Relaxed surfaces of Ti7Al13 (Pmmm)

Miller indices refer to the conventional cell with roughly a = 3.9 Å, b = 3.9 Å, c = 41.0 Å. A slab's termination, or an adsorbate's site, needn't be the most stable one. Unless it was free, the lattice is the bulk crystal's, which may come from another functional.

A (001) slab (52 Al and 28 Ti atoms), relaxed in r2SCAN with the first 62 atoms held:
80
Lattice="3.9196 0 0 0 7.8437 0 0 0 53.7864" pbc="T T F"
Al 0 0 11.543
Al 0 3.922 11.543
Al 0 1.961 13.432
Al 0 5.883 13.432
Ti 1.96 0 13.631
Ti 1.96 3.922 13.631
Al 0 0 15.521
Al 1.96 1.961 15.522
Al 0 3.922 15.521
Al 1.96 5.883 15.522
Ti 1.96 0 17.412
Ti 1.96 3.922 17.412
Al 0 1.961 17.615
Al 0 5.883 17.615
Al 1.96 1.961 19.495
Al 1.96 5.883 19.495
Ti 0 0 19.69
Ti 0 3.922 19.69
Al 1.96 0 21.586
Al 0 1.961 21.586
Al 1.96 3.922 21.586
Al 0 5.883 21.586
Ti 0 0 23.483
Ti 0 3.922 23.483
Al 1.96 1.961 23.678
Al 1.96 5.883 23.678
Al 0 1.961 25.557
Al 0 5.883 25.557
Ti 1.96 0 25.76
Ti 1.96 3.922 25.76
Al 1.96 1.961 27.65
Al 1.96 5.883 27.65
Al 0 0 27.652
Al 0 3.922 27.652
Ti 1.96 0 29.541
Ti 1.96 3.922 29.541
Al 0 1.961 29.74
Al 0 5.883 29.74
Al 0 0 31.629
Al 0 3.922 31.629
Ti 1.96 1.961 31.816
Ti 1.96 5.883 31.816
Al 1.96 0 33.718
Al 0 1.961 33.717
Al 1.96 3.922 33.718
Al 0 5.883 33.717
Ti 1.96 1.961 35.616
Ti 1.96 5.883 35.616
Al 0 0 35.822
Al 0 3.922 35.822
Al 1.96 0 37.84
Al 0 1.961 37.843
Al 1.96 3.922 37.84
Al 0 5.883 37.843
Ti 0 0 39.919
Ti 0 3.922 39.919
Al 1.96 1.961 40.081
Al 1.96 5.883 40.081
Ti 1.96 0 42.138
Ti 0 1.961 42.138
Ti 1.96 3.922 42.138
Ti 0 5.883 42.138
Al 0 0 7.347
Al 0 3.922 7.347
Ti 1.96 1.961 7.61
Ti 1.96 5.883 7.61
Al 1.96 0 9.44
Al 0 1.961 9.441
Al 1.96 3.922 9.44
Al 0 5.883 9.441
Ti 1.96 1.961 11.357
Ti 1.96 5.883 11.357
Al 1.96 1.961 44.238
Al 1.96 5.883 44.238
Ti 0 0 44.42
Ti 0 3.922 44.42
Al 1.96 0 46.376
Al 0 1.961 46.377
Al 1.96 3.922 46.376
Al 0 5.883 46.377
